Relaxed surfaces of NbNi3 (Pmmn)

Miller indices refer to the conventional cell with roughly a = 4.2 Å, b = 5.1 Å, c = 4.5 Å. A slab's termination, or an adsorbate's site, needn't be the most stable one. Unless it was free, the lattice is the bulk crystal's, which may come from another functional.

A (001) slab (6 Nb and 18 Ni atoms), relaxed in r2SCAN:
24
Lattice="4.2141 0 0 0 5.0645 0 0 0 26.8862" pbc="T T F"
Ni 1.054 2.547 7.47
Ni 1.054 5.049 7.47
Ni 3.161 3.798 8.069
Nb 3.161 1.266 8.263
Nb 1.054 3.798 9.578
Ni 1.054 1.266 9.794
Ni 3.161 0.012 10.469
Ni 3.161 2.521 10.469
Ni 1.054 2.541 11.907
Ni 1.054 5.056 11.907
Ni 3.161 3.798 12.618
Nb 3.161 1.266 12.761
Nb 1.054 3.798 14.125
Ni 1.054 1.266 14.268
Ni 3.161 0.009 14.979
Ni 3.161 2.523 14.979
Ni 1.054 2.544 16.418
Ni 1.054 5.053 16.418
Ni 3.161 3.798 17.093
Nb 3.161 1.266 17.308
Nb 1.054 3.798 18.623
Ni 1.054 1.266 18.817
Ni 3.161 0.015 19.416
Ni 3.161 2.517 19.416

A (100) slab (6 Nb and 18 Ni atoms), relaxed in r2SCAN:
24
Lattice="4.5119 0 0 0 5.0645 0 0 0 25.3152" pbc="T T F"
Ni 1.505 0.056 7.446
Ni 3.74 1.266 7.42
Ni 1.505 2.476 7.446
Nb 3.82 3.798 7.461
Nb 0.679 1.266 9.495
Ni 2.989 2.539 9.498
Ni 0.807 3.798 9.484
Ni 2.989 5.058 9.498
Ni 3.682 1.266 11.608
Ni 1.544 2.537 11.599
Nb 3.832 3.798 11.604
Ni 1.544 5.059 11.599
Ni 2.968 0.005 13.716
Nb 0.68 1.266 13.712
Ni 2.968 2.527 13.716
Ni 0.83 3.798 13.707
Ni 1.523 0.006 15.817
Ni 3.705 1.266 15.832
Ni 1.523 2.526 15.817
Nb 3.833 3.798 15.82
Nb 0.692 1.266 17.854
Ni 3.007 2.588 17.869
Ni 0.772 3.798 17.896
Ni 3.007 5.008 17.869

A (102) slab (12 Nb and 36 Ni atoms), relaxed in r2SCAN:
48
Lattice="5.0645 0 0 0 9.5599 0 0 0 25.1913" pbc="T T F"
Ni 1.266 9.024 7.498
Ni 2.571 4.225 7.583
Ni 5.026 4.225 7.583
Nb 3.798 8.915 7.573
Ni 0.012 1.643 7.755
Ni 2.521 1.643 7.755
Nb 1.266 6.442 7.781
Ni 3.798 6.323 7.937
Ni 1.266 3.208 9.337
Nb 3.798 3.092 9.493
Ni 2.538 7.872 9.465
Ni 5.059 7.872 9.465
Nb 1.266 0.638 9.673
Ni 3.798 0.505 9.79
Ni 0.012 5.386 9.803
Ni 2.52 5.386 9.803
Ni 1.266 6.891 11.379
Ni 0 2.058 11.45
Ni 2.532 2.058 11.45
Nb 3.798 6.824 11.524
Nb 1.266 4.309 11.727
Ni 0.007 9.092 11.713
Ni 2.525 9.092 11.713
Ni 3.798 4.252 11.839
Ni 1.266 1.049 13.352
Nb 3.798 0.992 13.465
Ni 2.54 5.769 13.479
Ni 5.057 5.769 13.479
Ni 0 3.243 13.741
Ni 2.533 3.243 13.741
Nb 1.266 8.037 13.667
Ni 3.798 7.97 13.812
Ni 1.266 4.796 15.401
Ni 2.545 9.475 15.389
Ni 5.052 9.475 15.389
Nb 3.798 4.663 15.518
Nb 1.266 2.209 15.698
Ni 0.005 6.989 15.726
Ni 2.527 6.989 15.726
Ni 3.798 2.093 15.854
Ni 1.266 8.538 17.255
Ni 2.544 3.658 17.436
Ni 5.053 3.658 17.436
Nb 3.798 8.419 17.41
Ni 0.039 1.076 17.608
Ni 2.493 1.076 17.608
Nb 1.266 5.946 17.618
Ni 3.798 5.837 17.693

A (021) slab (10 Nb and 30 Ni atoms), relaxed in r2SCAN:
40
Lattice="4.2141 0 0 0 10.3479 0 0 0 24.4242" pbc="T T F"
Ni 3.161 1.204 7.437
Ni 3.161 3.812 7.597
Nb 3.161 6.439 7.584
Ni 3.161 9.031 7.599
Nb 1.054 2.464 8.137
Ni 1.054 5.11 8.124
Ni 1.054 7.803 8.139
Ni 1.054 10.262 8.102
Nb 3.161 0.051 9.641
Ni 3.161 5.101 9.615
Ni 3.161 2.6 9.719
Ni 3.161 7.732 9.688
Ni 1.054 3.841 10.34
Nb 1.054 6.414 10.293
Ni 1.054 1.358 10.395
Ni 1.054 9.02 10.354
Ni 3.161 9.019 11.822
Ni 3.161 1.339 11.864
Nb 3.161 3.963 11.9
Ni 3.161 6.513 11.886
Ni 1.054 7.769 12.538
Nb 1.054 10.319 12.524
Ni 1.054 2.596 12.56
Ni 1.054 5.263 12.602
Ni 3.161 2.576 14.029
Ni 3.161 0.094 14.084
Ni 3.161 5.263 14.071
Nb 3.161 7.868 14.131
Ni 1.054 1.335 14.706
Ni 1.054 6.551 14.736
Nb 1.054 3.884 14.783
Ni 1.054 9.182 14.809
Nb 3.161 1.471 16.287
Ni 3.161 4.021 16.322
Ni 3.161 6.48 16.285
Ni 3.161 9.173 16.3
Ni 1.054 0.122 16.828
Ni 1.054 5.251 16.825
Nb 1.054 7.844 16.84
Ni 1.054 2.731 16.987
